Relaxed structures from a DFT study of the etch step (*Si)2(*SiH)SiH + HF(g) → (*Si)(*SiH)SiHF + *SiH (HF breaking the Si-Si back bond) on Si(100)-(2×1), with one H on each dimer atom

They can include metastable forms and reference structures, such as a clean host or a free molecule. Learned potentials proposed many of the starting structures, and made any amorphous part.

A slab (FH25Si56), relaxed in r2SCAN+rVV10 with the first 32 atoms held:
82
Lattice="10.8715 0 0 0 10.8715 0 0 0 25" pbc="T T F"
H 0.806 0.806 6.005
H 6.239 0.804 6
H 1.912 1.912 6.005
H 7.35 1.914 6
H 3.524 3.524 6.005
H 8.957 3.522 6
H 4.63 4.63 6.005
H 10.068 4.632 6
H 0.804 6.239 6
H 6.242 6.242 6.005
H 7.348 7.348 6.005
H 1.914 7.35 6
H 3.522 8.957 6
H 8.959 8.959 6.005
H 4.632 10.068 6
H 10.066 10.066 6.005
Si 0 0 6.928
Si 5.436 0 6.928
Si 2.718 2.718 6.928
Si 8.154 2.718 6.928
Si 0 5.436 6.928
Si 5.436 5.436 6.928
Si 2.718 8.154 6.928
Si 8.154 8.154 6.928
Si 4.077 1.359 8.287
Si 9.513 1.359 8.287
Si 1.359 4.077 8.287
Si 6.795 4.077 8.287
Si 4.077 6.795 8.287
Si 9.513 6.795 8.287
Si 1.359 9.513 8.287
Si 6.795 9.513 8.287
Si 8.131 0.023 9.644
Si 5.459 2.693 9.643
Si 10.849 2.74 9.644
Si 8.178 5.412 9.642
Si 2.694 5.46 9.643
Si 0.023 8.131 9.644
Si 5.411 8.178 9.643
Si 2.741 10.849 9.643
Si 1.357 1.356 10.92
Si 4.077 4.076 10.915
Si 6.796 6.796 10.913
Si 9.515 9.514 10.919
Si 6.794 1.357 11.084
Si 9.513 4.077 11.083
Si 1.361 6.797 11.084
Si 4.073 9.513 11.085
Si 2.718 2.716 12.232
Si 5.44 5.433 12.226
Si 8.152 8.155 12.23
Si 0.006 10.865 12.24
Si 5.433 -0.001 12.485
Si 8.156 2.715 12.483
Si 10.869 5.441 12.482
Si 2.713 8.158 12.491
Si 9.59 1.281 13.724
Si 3.994 1.431 13.728
Si 1.425 3.996 13.719
Si 6.723 4.154 13.721
Si 4.165 6.726 13.712
Si 9.436 6.877 13.723
Si 6.869 9.435 13.723
Si 1.281 9.586 13.745
Si 0.507 2.207 14.947
Si 4.939 3.217 14.94
Si 3.238 4.918 14.904
Si 7.651 5.942 14.94
Si 5.949 7.643 14.946
Si 8.655 10.366 14.942
Si 2.211 0.505 14.959
Si 10.355 8.663 14.955
H 0.126 2.597 16.337
H 5.302 2.858 16.343
H 2.862 5.31 16.312
H 8.029 5.561 16.333
H 5.572 8.013 16.341
H 8.272 10.748 16.333
H 2.592 0.142 16.354
H 2.744 7.068 16.433
F 2.628 7.993 16.423
H 10.701 8.283 16.353

A slab (FH25Si56), relaxed in r2SCAN+rVV10 with the first 32 atoms held:
82
Lattice="10.8715 0 0 0 10.8715 0 0 0 25" pbc="T T F"
H 0.806 0.806 6.005
H 6.239 0.804 6
H 1.912 1.912 6.005
H 7.35 1.914 6
H 3.524 3.524 6.005
H 8.957 3.522 6
H 4.63 4.63 6.005
H 10.068 4.632 6
H 0.804 6.239 6
H 6.242 6.242 6.005
H 7.348 7.348 6.005
H 1.914 7.35 6
H 3.522 8.957 6
H 8.959 8.959 6.005
H 4.632 10.068 6
H 10.066 10.066 6.005
Si 0 0 6.928
Si 5.436 0 6.928
Si 2.718 2.718 6.928
Si 8.154 2.718 6.928
Si 0 5.436 6.928
Si 5.436 5.436 6.928
Si 2.718 8.154 6.928
Si 8.154 8.154 6.928
Si 4.077 1.359 8.287
Si 9.513 1.359 8.287
Si 1.359 4.077 8.287
Si 6.795 4.077 8.287
Si 4.077 6.795 8.287
Si 9.513 6.795 8.287
Si 1.359 9.513 8.287
Si 6.795 9.513 8.287
Si 8.131 0.022 9.644
Si 5.46 2.694 9.643
Si 10.847 2.743 9.643
Si 8.176 5.413 9.643
Si 2.694 5.459 9.643
Si 0.023 8.131 9.644
Si 5.413 8.176 9.644
Si 2.741 10.848 9.642
Si 1.358 1.358 10.914
Si 4.078 4.077 10.916
Si 6.797 6.797 10.92
Si 9.511 9.51 10.919
Si 6.796 1.359 11.084
Si 9.513 4.08 11.085
Si 1.356 6.793 11.084
Si 4.076 9.513 11.083
Si 10.87 0.001 12.231
Si 2.72 2.714 12.227
Si 5.437 5.435 12.232
Si 8.16 8.148 12.24
Si 8.155 2.721 12.485
Si 10.867 5.44 12.491
Si 2.713 8.156 12.482
Si 5.438 10.869 12.483
Si 9.59 1.285 13.724
Si 4 1.43 13.721
Si 1.428 3.99 13.714
Si 6.723 4.159 13.728
Si 4.157 6.729 13.72
Si 9.439 6.872 13.745
Si 6.873 9.435 13.724
Si 1.277 9.589 13.723
Si 2.211 0.503 14.94
Si 0.51 2.205 14.947
Si 4.937 3.214 14.94
Si 3.237 4.916 14.906
Si 5.946 7.646 14.947
Si 8.659 10.37 14.942
Si 7.649 5.943 14.959
Si 10.362 8.669 14.955
H 2.593 0.124 16.333
H 0.141 2.58 16.342
H 5.297 2.852 16.343
H 2.848 5.291 16.315
H 5.557 8.028 16.337
H 8.277 10.753 16.333
F 0.149 5.522 16.436
H 8.01 5.561 16.354
H 10.743 8.323 16.353
H 1.072 5.397 16.452

A slab (FH25Si56), relaxed in r2SCAN+rVV10 with the first 32 atoms held:
82
Lattice="10.8715 0 0 0 10.8715 0 0 0 25" pbc="T T F"
H 0.806 0.806 6.006
H 6.239 0.804 6
H 1.912 1.912 6.006
H 7.35 1.914 6
H 3.524 3.524 6.006
H 8.957 3.522 6
H 4.63 4.63 6.006
H 10.068 4.632 6
H 0.804 6.239 6
H 6.242 6.242 6.006
H 7.348 7.348 6.006
H 1.914 7.35 6
H 3.522 8.957 6
H 8.959 8.959 6.006
H 4.632 10.068 6
H 10.066 10.066 6.006
Si 0 0 6.928
Si 5.436 0 6.928
Si 2.718 2.718 6.928
Si 8.154 2.718 6.928
Si 0 5.436 6.928
Si 5.436 5.436 6.928
Si 2.718 8.154 6.928
Si 8.154 8.154 6.928
Si 4.077 1.359 8.287
Si 9.513 1.359 8.287
Si 1.359 4.077 8.287
Si 6.795 4.077 8.287
Si 4.077 6.795 8.287
Si 9.513 6.795 8.287
Si 1.359 9.513 8.287
Si 6.795 9.513 8.287
Si 8.132 0.025 9.643
Si 5.459 2.703 9.645
Si 10.856 2.736 9.637
Si 8.146 5.426 9.632
Si 2.698 5.462 9.645
Si 0.037 8.129 9.643
Si 5.411 8.175 9.655
Si 2.748 10.833 9.657
Si 1.373 1.358 10.922
Si 4.089 4.097 10.928
Si 6.776 6.791 10.946
Si 9.527 9.518 10.904
Si 9.476 4.069 11.023
Si 6.788 1.361 11.081
Si 1.368 6.792 11.094
Si 4.073 9.483 11.124
Si 2.732 2.739 12.23
Si 8.162 8.172 12.216
Si 0.021 10.864 12.234
Si 5.432 5.426 12.299
Si 10.796 5.438 12.401
Si 5.426 0.018 12.49
Si 8.175 2.711 12.465
Si 2.728 8.104 12.566
Si 1.3 3.974 13.606
Si 9.61 1.282 13.714
Si 4 1.47 13.742
Si 6.78 4.145 13.734
Si 9.449 6.891 13.701
Si 6.916 9.489 13.699
Si 1.298 9.597 13.749
Si 4.216 6.707 13.866
H 2.159 4.915 14.365
Si 0.494 2.227 14.949
Si 7.691 5.966 14.943
Si 6.039 7.723 14.936
Si 10.374 8.668 14.946
Si 8.685 10.385 14.941
Si 2.209 0.536 14.962
Si 5.113 3.105 15.027
Si 4.033 5.127 15.676
H 5.683 2.508 16.273
H 0.098 2.638 16.326
H 8.081 5.596 16.336
H 5.691 8.112 16.333
H 10.734 8.275 16.34
H 8.289 10.764 16.329
H 2.583 0.168 16.359
F 2.682 4.991 16.541
H 5.003 5.654 16.683
